Relaxed structures: P4/mbm Mo3B2(100) on R-3m Bi(01-12)

6 cells of Mo3B2(100) on 5 of Bi(01-12), with [011] along [20-2-1]; the film is strained by −0.7% and −3.7% in the plane and +1.5% along its normal. The learned potential PET-MAD placed the film on the substrate, for up to three pairs of terminations. DFT then relaxed up to 6 Å on each side of the interface, with the rest of the substrate held and the rest of the film rigid, and the same atoms of each slab alone.

The strained slab of P4/mbm Mo3B2(100) alone (48 B and 72 Mo atoms), relaxed in r2SCAN+rVV10:
120
Lattice="4.5237 4.7916 0 -13.5711 9.5832 0 0 0 25.6" pbc="T T F"
Mo 0.287 0.953 7.163
Mo 1.796 6.543 7.163
Mo -1.221 7.341 7.163
Mo -4.236 8.14 7.163
Mo -7.252 8.939 7.163
Mo -10.268 9.737 7.163
B 1.236 4.515 7.905
B -1.779 5.314 7.905
B -4.795 6.113 7.905
B -7.811 6.911 7.905
B -10.827 7.71 7.905
B -9.318 13.3 7.905
Mo 2.295 2.441 8.24
Mo -0.721 3.24 8.239
Mo -3.736 4.038 8.24
Mo -6.752 4.837 8.24
Mo -5.244 10.427 8.24
Mo -8.26 11.226 8.24
Mo 3.06 5.29 9.094
Mo 0.044 6.089 9.094
Mo -2.972 6.887 9.094
Mo -5.988 7.686 9.094
Mo -9.003 8.485 9.094
Mo -12.019 9.283 9.094
B 0.475 1.696 9.459
B -2.54 2.494 9.46
B -1.033 8.084 9.459
B -4.048 8.883 9.459
B -7.064 9.682 9.459
B -10.08 10.48 9.459
Mo 1.06 3.85 10.158
Mo -1.955 4.649 10.158
Mo -4.971 5.447 10.158
Mo -7.987 6.246 10.157
Mo -6.479 11.836 10.158
Mo -9.495 12.635 10.157
B 0.135 0.415 10.858
B 1.643 6.005 10.858
B -1.373 6.804 10.858
B -4.388 7.603 10.858
B -7.404 8.401 10.858
B -10.42 9.2 10.858
Mo -0.947 2.404 11.222
Mo -3.963 3.203 11.222
Mo -2.455 8.793 11.222
Mo -5.471 9.592 11.222
Mo -8.487 10.39 11.222
Mo -11.502 11.189 11.222
Mo 2.825 4.401 12.159
Mo -0.191 5.2 12.159
Mo -3.207 5.998 12.159
Mo -6.223 6.797 12.159
Mo -9.239 7.596 12.159
Mo -7.731 13.186 12.159
B 0.887 3.205 12.531
B -2.128 4.004 12.531
B -5.144 4.802 12.531
B -3.636 10.392 12.531
B -6.652 11.191 12.531
B -9.668 11.99 12.531
Mo 0.301 1.044 13.213
Mo 1.809 6.634 13.213
Mo -1.207 7.433 13.213
Mo -4.222 8.232 13.213
Mo -7.238 9.03 13.213
Mo -10.254 9.829 13.213
B 1.228 4.475 13.895
B -1.788 5.274 13.895
B -4.803 6.072 13.895
B -7.819 6.871 13.895
B -10.835 7.669 13.895
B -9.327 13.26 13.895
Mo 2.302 2.464 14.249
Mo -0.714 3.262 14.249
Mo -3.73 4.061 14.249
Mo -6.745 4.859 14.249
Mo -5.237 10.45 14.249
Mo -8.253 11.248 14.249
Mo 3.067 5.293 15.171
Mo 0.051 6.092 15.171
Mo -2.965 6.89 15.171
Mo -5.98 7.689 15.171
Mo -8.996 8.488 15.171
Mo -12.012 9.286 15.171
B 0.481 1.702 15.652
B -2.535 2.501 15.652
B -1.027 8.091 15.652
B -4.043 8.89 15.652
B -7.059 9.688 15.652
B -10.074 10.487 15.652
Mo 1.062 3.86 16.229
Mo -1.954 4.659 16.229
Mo -4.97 5.457 16.229
Mo -7.986 6.256 16.229
Mo -6.478 11.846 16.229
Mo -9.493 12.645 16.229
B 0.135 0.417 16.949
B 1.643 6.007 16.949
B -1.373 6.806 16.949
B -4.389 7.604 16.949
B -7.405 8.403 16.949
B -10.421 9.201 16.949
Mo -0.951 2.387 17.397
Mo -3.966 3.185 17.397
Mo -2.458 8.775 17.397
Mo -5.474 9.574 17.397
Mo -8.49 10.373 17.397
Mo -11.506 11.171 17.397
Mo 2.813 4.38 18.11
Mo -0.203 5.179 18.11
Mo -3.219 5.978 18.11
Mo -6.235 6.776 18.11
Mo -9.25 7.575 18.11
Mo -7.742 13.165 18.11
B 0.909 3.289 18.408
B -2.107 4.088 18.408
B -5.123 4.887 18.408
B -3.615 10.477 18.408
B -6.631 11.275 18.408
B -9.647 12.074 18.408

The interface (48 B, 40 Bi and 72 Mo atoms), relaxed in r2SCAN+rVV10:
160
Lattice="4.5237 4.7916 0 -13.5711 9.5832 0 0 0 35.84" pbc="T T F"
Bi -0.009 3.027 6.594
Bi -9.057 7.819 6.594
Bi -4.533 7.819 6.594
Bi -0.009 7.819 6.594
Bi -9.057 12.61 6.594
Bi -6.794 5.047 6.657
Bi -2.271 5.047 6.657
Bi 2.253 5.047 6.657
Bi -11.318 9.839 6.657
Bi -6.794 9.839 6.657
Bi -0.007 2.61 9.67
Bi -6.793 5.342 9.707
Bi -2.27 5.342 9.707
Bi 2.254 5.342 9.707
Bi -9.055 7.401 9.67
Bi -4.531 7.401 9.67
Bi -0.007 7.401 9.67
Bi -11.317 10.134 9.707
Bi -6.793 10.134 9.707
Bi -9.055 12.193 9.67
Bi -0.065 2.921 12.858
Bi -2.312 4.932 12.858
Bi -0.027 7.721 12.925
Bi -9.018 7.825 12.883
Bi -4.526 7.774 12.866
Bi -6.748 9.823 12.906
Bi -11.251 9.873 12.913
Bi -8.944 12.623 12.889
Bi -6.788 4.954 12.97
Bi 2.258 4.95 13.094
Bi 2.069 2.894 15.864
Bi -0.502 5.082 15.947
Bi -8.442 11.325 16.02
Bi -3.64 6.141 16.075
Bi -6.734 6.969 16.064
Bi -9.677 8.447 16.342
Bi -5.509 9.855 16.392
Bi 0.168 0.447 16.539
Bi -2.523 2.193 16.697
Bi -1.428 8.128 16.812
Mo 0.761 3.952 18.292
Mo -2.265 4.746 18.276
Mo -8.316 6.46 18.346
Mo -6.807 11.995 18.345
Mo -9.84 12.712 18.322
Mo -5.291 5.663 18.353
B 1.842 2.074 18.777
B -1.158 2.899 18.79
B -4.182 3.721 18.763
B -2.668 9.32 18.761
B -5.684 10.104 18.797
B -8.699 10.861 18.774
Mo -0.223 6.377 18.993
Mo 2.794 5.547 19.103
Mo -3.184 7.172 19.072
Mo -6.27 7.977 19.152
Mo -9.293 8.765 19.21
Mo -12.318 9.549 19.17
B 2.196 3.385 19.982
B -0.804 4.204 19.954
B -3.821 4.999 19.962
B -6.858 5.79 19.988
B -5.36 11.379 20.009
B -8.37 12.167 19.987
Mo 0.245 2.136 20.391
Mo -2.772 2.951 20.402
Mo -1.249 8.54 20.41
Mo -4.268 9.319 20.388
Mo -7.31 10.111 20.411
Mo -10.324 10.908 20.415
Mo 1.014 5.01 21.186
Mo -1.986 5.81 21.158
Mo -5.002 6.601 21.195
Mo -8.022 7.388 21.229
Mo -9.541 13.774 21.221
Mo -11.049 8.179 21.25
B -1.579 1.374 21.627
B -0.067 6.965 21.629
B -3.077 7.762 21.627
B -6.097 8.561 21.636
B -12.136 10.156 21.642
B -9.119 9.357 21.657
Mo 2.012 2.759 22.324
Mo -0.99 3.558 22.313
Mo -3.993 4.355 22.319
Mo -7.009 5.147 22.326
Mo -5.513 10.736 22.328
Mo -8.541 11.537 22.33
B 2.602 4.913 22.965
B -0.407 5.713 22.957
B -3.41 6.509 22.957
B -6.426 7.309 22.97
B -9.451 8.105 22.989
B -12.476 8.907 22.982
Mo 0.022 1.339 23.393
Mo -2.988 2.136 23.396
Mo -1.475 7.723 23.393
Mo -4.487 8.526 23.389
Mo -7.504 9.325 23.404
Mo -10.531 10.126 23.408
Mo 0.78 4.122 24.298
Mo -2.236 4.92 24.298
Mo -5.251 5.719 24.298
Mo -8.267 6.518 24.298
Mo -6.759 12.108 24.298
Mo -9.775 12.906 24.298
B 1.858 2.122 24.7
B -1.158 2.921 24.7
B -4.174 3.72 24.7
B -2.666 9.31 24.7
B -5.682 10.108 24.7
B -8.697 10.907 24.7
Mo 2.781 5.554 25.331
Mo -0.234 6.353 25.331
Mo -3.25 7.151 25.331
Mo -6.266 7.95 25.331
Mo -9.282 8.748 25.331
Mo -12.298 9.547 25.331
B 2.196 3.38 26.031
B -0.819 4.178 26.031
B -3.835 4.977 26.031
B -6.851 5.775 26.031
B -5.343 11.366 26.031
B -8.359 12.164 26.031
Mo 0.267 2.212 26.468
Mo -2.748 3.01 26.468
Mo -1.241 8.601 26.468
Mo -4.256 9.399 26.468
Mo -7.272 10.198 26.468
Mo -10.288 10.996 26.468
Mo 1.009 4.958 27.267
Mo -2.007 5.757 27.267
Mo -5.023 6.555 27.267
Mo -8.038 7.354 27.267
Mo -11.054 8.152 27.267
Mo -9.546 13.743 27.267
B -1.567 1.404 27.669
B -0.059 6.994 27.669
B -3.074 7.793 27.669
B -6.09 8.591 27.669
B -9.106 9.39 27.669
B -12.122 10.189 27.669
Mo 2.026 2.754 28.528
Mo -0.99 3.552 28.528
Mo -4.005 4.351 28.528
Mo -7.021 5.149 28.528
Mo -5.513 10.74 28.528
Mo -8.529 11.538 28.528
B 2.619 4.93 28.889
B -0.397 5.729 28.889
B -3.413 6.527 28.889
B -6.429 7.326 28.889
B -9.444 8.124 28.889
B -12.46 8.923 28.889
Mo -0.006 1.203 29.271
Mo 1.502 6.793 29.271
Mo -1.514 7.591 29.271
Mo -4.53 8.39 29.271
Mo -7.545 9.189 29.271
Mo -10.561 9.987 29.271

The strained slab of P4/mbm Mo3B2(100) alone (48 B and 72 Mo atoms), relaxed in r2SCAN+rVV10:
120
Lattice="4.5237 4.7916 0 -13.5711 9.5832 0 0 0 24" pbc="T T F"
Mo 0.767 4.041 6.579
Mo -2.248 4.84 6.579
Mo -5.264 5.638 6.579
Mo -8.28 6.437 6.579
Mo -6.772 12.027 6.579
Mo -9.788 12.826 6.579
B 1.872 2.133 6.937
B -1.144 2.931 6.937
B -4.16 3.73 6.937
B -2.652 9.32 6.937
B -5.668 10.119 6.937
B -8.684 10.917 6.937
Mo 2.792 5.567 7.252
Mo -0.224 6.366 7.252
Mo -3.24 7.164 7.252
Mo -6.255 7.963 7.252
Mo -9.271 8.761 7.252
Mo -12.287 9.56 7.252
B 2.207 3.388 8.168
B -0.809 4.187 8.168
B -3.825 4.985 8.168
B -6.84 5.784 8.168
B -5.332 11.374 8.168
B -8.348 12.173 8.168
Mo 0.253 2.13 8.586
Mo -2.763 2.929 8.586
Mo -1.255 8.519 8.586
Mo -4.27 9.318 8.586
Mo -7.286 10.116 8.586
Mo -10.302 10.915 8.586
Mo 1.032 5.013 9.349
Mo -1.984 5.812 9.349
Mo -4.999 6.611 9.349
Mo -8.015 7.409 9.349
Mo -11.031 8.208 9.349
Mo -9.523 13.798 9.349
B -1.565 1.38 9.818
B -0.057 6.97 9.818
B -3.073 7.769 9.818
B -6.089 8.567 9.818
B -9.105 9.366 9.818
B -12.12 10.164 9.818
Mo 2.038 2.759 10.486
Mo -0.978 3.558 10.486
Mo -3.993 4.357 10.486
Mo -7.009 5.155 10.486
Mo -5.501 10.745 10.486
Mo -8.517 11.544 10.486
B 2.622 4.914 11.137
B -0.394 5.713 11.137
B -3.41 6.511 11.137
B -6.426 7.31 11.137
B -9.442 8.108 11.137
B -12.457 8.907 11.137
Mo 0.038 1.334 11.574
Mo -2.978 2.133 11.574
Mo -1.47 7.723 11.574
Mo -4.486 8.522 11.574
Mo -7.502 9.32 11.574
Mo -10.518 10.119 11.574
Mo 0.79 4.12 12.465
Mo -2.226 4.918 12.465
Mo -5.242 5.717 12.465
Mo -8.258 6.515 12.465
Mo -6.75 12.106 12.465
Mo -9.766 12.904 12.465
B 1.867 2.12 12.866
B -1.148 2.919 12.866
B -4.164 3.717 12.866
B -2.656 9.308 12.866
B -5.672 10.106 12.866
B -8.688 10.905 12.866
Mo 2.791 5.552 13.497
Mo -0.225 6.35 13.497
Mo -3.241 7.149 13.497
Mo -6.257 7.948 13.497
Mo -9.272 8.746 13.497
Mo -12.288 9.545 13.497
B 2.206 3.377 14.197
B -0.81 4.176 14.197
B -3.826 4.974 14.197
B -6.842 5.773 14.197
B -5.334 11.363 14.197
B -8.35 12.162 14.197
Mo 0.277 2.209 14.635
Mo -2.739 3.008 14.635
Mo -1.231 8.598 14.635
Mo -4.247 9.397 14.635
Mo -7.263 10.195 14.635
Mo -10.279 10.994 14.635
Mo 1.018 4.956 15.433
Mo -1.997 5.754 15.433
Mo -5.013 6.553 15.433
Mo -8.029 7.351 15.433
Mo -11.045 8.15 15.433
Mo -9.537 13.74 15.433
B -1.557 1.402 15.835
B -0.049 6.992 15.835
B -3.065 7.79 15.835
B -6.081 8.589 15.835
B -9.097 9.388 15.835
B -12.112 10.186 15.835
Mo 2.036 2.751 16.695
Mo -0.98 3.55 16.695
Mo -3.996 4.348 16.695
Mo -7.012 5.147 16.695
Mo -5.504 10.737 16.695
Mo -8.52 11.536 16.695
B 2.628 4.928 17.055
B -0.388 5.726 17.055
B -3.403 6.525 17.055
B -6.419 7.324 17.055
B -9.435 8.122 17.055
B -12.451 8.921 17.055
Mo 0.003 1.2 17.438
Mo 1.511 6.79 17.438
Mo -1.505 7.589 17.438
Mo -4.52 8.388 17.438
Mo -7.536 9.186 17.438
Mo -10.552 9.985 17.438

The interface (48 B, 40 Bi and 72 Mo atoms), relaxed in r2SCAN+rVV10:
160
Lattice="4.5237 4.7916 0 -13.5711 9.5832 0 0 0 38.4" pbc="T T F"
Bi -0.009 3.027 7.682
Bi -6.794 5.047 7.745
Bi -2.271 5.047 7.745
Bi 2.253 5.047 7.745
Bi -9.057 7.819 7.682
Bi -4.533 7.819 7.682
Bi -0.009 7.819 7.682
Bi -11.318 9.839 7.745
Bi -6.794 9.839 7.745
Bi -9.057 12.61 7.682
Bi -0.007 2.61 10.758
Bi -6.793 5.342 10.796
Bi -2.27 5.342 10.796
Bi 2.254 5.342 10.796
Bi -9.055 7.401 10.758
Bi -4.531 7.401 10.758
Bi -0.007 7.401 10.758
Bi -11.317 10.134 10.796
Bi -6.793 10.134 10.796
Bi -9.055 12.193 10.758
Bi 2.244 4.893 13.929
Bi -9.063 12.475 13.946
Bi -0.038 2.93 13.998
Bi -6.735 5.042 14.005
Bi -2.258 4.973 14.028
Bi -9.134 7.694 13.993
Bi -4.444 7.812 14.042
Bi -0.007 7.778 14.005
Bi -11.348 9.749 13.959
Bi -6.862 9.615 14.574
Bi -7.23 7.334 16.8
Bi -4.194 6.357 16.954
Bi 3.317 5.04 17.289
Bi 0.03 5.919 17.273
Bi -11.473 8.937 17.302
Bi 1.208 2.405 17.759
Bi -2.308 3.48 17.84
Bi -1.828 8.855 18.039
Bi -5.118 9.822 18.066
Bi -8.463 10.621 18.066
B 2.979 3.878 19.46
B -0.038 4.668 19.472
B -3.052 5.517 19.462
B -6.06 6.351 19.454
B -9.073 7.115 19.485
B -7.581 12.666 19.487
Mo -7.164 8.302 19.634
Mo 1.894 5.936 19.739
Mo -4.107 7.519 19.663
Mo -13.141 9.883 19.743
Mo -1.115 6.716 19.806
Mo -10.138 9.075 19.819
Mo 1.143 3.04 20.573
Mo -1.884 3.842 20.613
Mo -4.906 4.653 20.612
Mo -3.387 10.226 20.592
Mo -6.408 11 20.598
Mo -9.416 11.814 20.624
B -0.794 1.859 21.001
B 0.703 7.462 21.019
B -2.321 8.251 21.042
B -5.325 9.037 21.024
B -8.326 9.831 21.046
B -11.345 10.646 21.022
Mo 3.136 4.495 21.657
Mo 0.137 5.294 21.674
Mo -2.895 6.092 21.672
Mo -5.9 6.893 21.656
Mo -8.907 7.668 21.682
Mo -11.939 8.474 21.681
B -0.452 3.125 22.335
B -3.478 3.928 22.343
B -6.489 4.729 22.339
B -4.981 10.303 22.332
B -7.996 11.102 22.347
B -11.016 11.908 22.344
Mo 0.616 1.126 22.746
Mo -2.392 1.924 22.75
Mo -0.886 7.513 22.774
Mo -3.908 8.303 22.766
Mo -6.919 9.098 22.759
Mo -9.941 9.906 22.78
Mo 1.376 3.924 23.676
Mo -1.637 4.724 23.676
Mo -4.655 5.52 23.677
Mo -7.666 6.307 23.672
Mo -6.163 11.904 23.667
Mo -9.186 12.711 23.676
B 3.31 5.12 24.044
B 0.298 5.921 24.047
B -2.718 6.715 24.048
B -5.734 7.512 24.045
B -8.75 8.312 24.047
B -11.77 9.112 24.049
Mo -0.623 2.5 24.732
Mo -3.639 3.299 24.732
Mo -2.131 8.889 24.732
Mo -5.147 9.687 24.732
Mo -8.163 10.486 24.732
Mo -11.179 11.285 24.732
B 2.974 3.861 25.414
B -0.042 4.66 25.414
B -3.058 5.459 25.414
B -6.074 6.257 25.414
B -9.089 7.056 25.414
B -7.582 12.646 25.414
Mo 1.895 5.859 25.781
Mo -1.12 6.658 25.781
Mo -4.136 7.457 25.781
Mo -7.152 8.255 25.781
Mo -10.168 9.054 25.781
Mo -13.184 9.852 25.781
Mo 1.142 3.063 26.707
Mo -1.874 3.862 26.707
Mo -4.89 4.661 26.707
Mo -3.382 10.251 26.707
Mo -6.398 11.049 26.707
Mo -9.414 11.848 26.707
B -0.795 1.87 27.08
B 0.713 7.461 27.08
B -2.303 8.259 27.08
B -5.319 9.058 27.08
B -8.335 9.856 27.08
B -11.35 10.655 27.08
Mo 3.147 4.498 27.765
Mo 0.131 5.296 27.765
Mo -2.884 6.095 27.765
Mo -5.9 6.894 27.765
Mo -8.916 7.692 27.765
Mo -11.932 8.491 27.765
B -0.443 3.179 28.491
B -3.459 3.977 28.491
B -6.474 4.776 28.491
B -4.967 10.366 28.491
B -7.982 11.165 28.491
B -10.998 11.963 28.491
Mo 0.633 1.174 28.85
Mo -2.382 1.973 28.85
Mo -0.874 7.563 28.85
Mo -3.89 8.361 28.85
Mo -6.906 9.16 28.85
Mo -9.922 9.959 28.85
Mo 1.378 3.941 29.711
Mo -1.638 4.74 29.711
Mo -4.654 5.539 29.711
Mo -7.669 6.337 29.711
Mo -6.162 11.927 29.711
Mo -9.177 12.726 29.711
B 3.324 5.159 30.038
B 0.308 5.957 30.038
B -2.708 6.756 30.038
B -5.723 7.555 30.038
B -8.739 8.353 30.038
B -11.755 9.152 30.038
Mo -0.651 2.38 30.749
Mo -3.667 3.178 30.749
Mo -2.159 8.768 30.749
Mo -5.175 9.567 30.749
Mo -8.191 10.366 30.749
Mo -11.206 11.164 30.749

The strained slab of P4/mbm Mo3B2(100) alone (48 B and 72 Mo atoms), relaxed in r2SCAN+rVV10:
120
Lattice="4.5237 4.7916 0 -13.5711 9.5832 0 0 0 25.6" pbc="T T F"
B 2.982 3.915 7.148
B -0.034 4.714 7.148
B -3.05 5.512 7.148
B -6.066 6.311 7.148
B -9.081 7.109 7.148
B -7.573 12.7 7.148
Mo 1.875 5.809 7.485
Mo -1.141 6.608 7.485
Mo -4.157 7.407 7.485
Mo -7.173 8.205 7.485
Mo -10.188 9.004 7.485
Mo -13.204 9.802 7.485
Mo 1.131 3.04 8.218
Mo -1.885 3.838 8.218
Mo -4.901 4.637 8.218
Mo -3.393 10.227 8.218
Mo -6.408 11.026 8.218
Mo -9.424 11.824 8.218
B -0.802 1.867 8.617
B 0.706 7.458 8.617
B -2.31 8.256 8.617
B -5.325 9.055 8.617
B -8.341 9.853 8.617
B -11.357 10.652 8.617
Mo 3.139 4.498 9.351
Mo 0.124 5.297 9.351
Mo -2.892 6.096 9.351
Mo -5.908 6.894 9.351
Mo -8.924 7.693 9.351
Mo -11.94 8.492 9.351
B -0.466 3.115 9.956
B -3.482 3.914 9.956
B -6.498 4.712 9.956
B -4.99 10.303 9.956
B -8.005 11.101 9.956
B -11.021 11.9 9.956
Mo 0.615 1.13 10.418
Mo -2.4 1.929 10.418
Mo -0.893 7.519 10.418
Mo -3.908 8.318 10.418
Mo -6.924 9.116 10.418
Mo -9.94 9.915 10.418
Mo 1.363 3.897 11.332
Mo -1.653 4.696 11.332
Mo -4.669 5.494 11.332
Mo -7.685 6.293 11.332
Mo -6.177 11.883 11.332
Mo -9.193 12.682 11.332
B 3.302 5.111 11.705
B 0.287 5.91 11.705
B -2.729 6.708 11.705
B -5.745 7.507 11.705
B -8.761 8.306 11.705
B -11.777 9.104 11.705
Mo -0.634 2.487 12.39
Mo -3.65 3.285 12.39
Mo -2.142 8.875 12.39
Mo -5.157 9.674 12.39
Mo -8.173 10.473 12.39
Mo -11.189 11.271 12.39
B 2.963 3.848 13.072
B -0.052 4.647 13.072
B -3.068 5.445 13.072
B -6.084 6.244 13.072
B -9.1 7.042 13.072
B -7.592 12.633 13.072
Mo 1.885 5.846 13.439
Mo -1.131 6.645 13.439
Mo -4.147 7.443 13.439
Mo -7.162 8.242 13.439
Mo -10.178 9.04 13.439
Mo -13.194 9.839 13.439
Mo 1.131 3.05 14.365
Mo -1.885 3.849 14.365
Mo -4.9 4.647 14.365
Mo -3.392 10.237 14.365
Mo -6.408 11.036 14.365
Mo -9.424 11.835 14.365
B -0.805 1.857 14.738
B 0.702 7.447 14.738
B -2.313 8.246 14.738
B -5.329 9.044 14.738
B -8.345 9.843 14.738
B -11.361 10.642 14.738
Mo 3.137 4.484 15.423
Mo 0.121 5.283 15.423
Mo -2.895 6.082 15.423
Mo -5.911 6.88 15.423
Mo -8.927 7.679 15.423
Mo -11.942 8.477 15.423
B -0.453 3.165 16.148
B -3.469 3.964 16.148
B -6.485 4.763 16.148
B -4.977 10.353 16.148
B -7.993 11.151 16.148
B -11.009 11.95 16.148
Mo 0.623 1.161 16.508
Mo -2.393 1.959 16.508
Mo -0.885 7.55 16.508
Mo -3.901 8.348 16.508
Mo -6.916 9.147 16.508
Mo -9.932 9.945 16.508
Mo 1.368 3.928 17.369
Mo -1.648 4.727 17.369
Mo -4.664 5.525 17.369
Mo -7.68 6.324 17.369
Mo -6.172 11.914 17.369
Mo -9.188 12.713 17.369
B 3.314 5.146 17.696
B 0.298 5.944 17.696
B -2.718 6.743 17.696
B -5.734 7.541 17.696
B -8.75 8.34 17.696
B -11.765 9.139 17.696
Mo -0.662 2.366 18.407
Mo -3.677 3.165 18.407
Mo -2.169 8.755 18.407
Mo -5.185 9.553 18.407
Mo -8.201 10.352 18.407
Mo -11.217 11.151 18.407
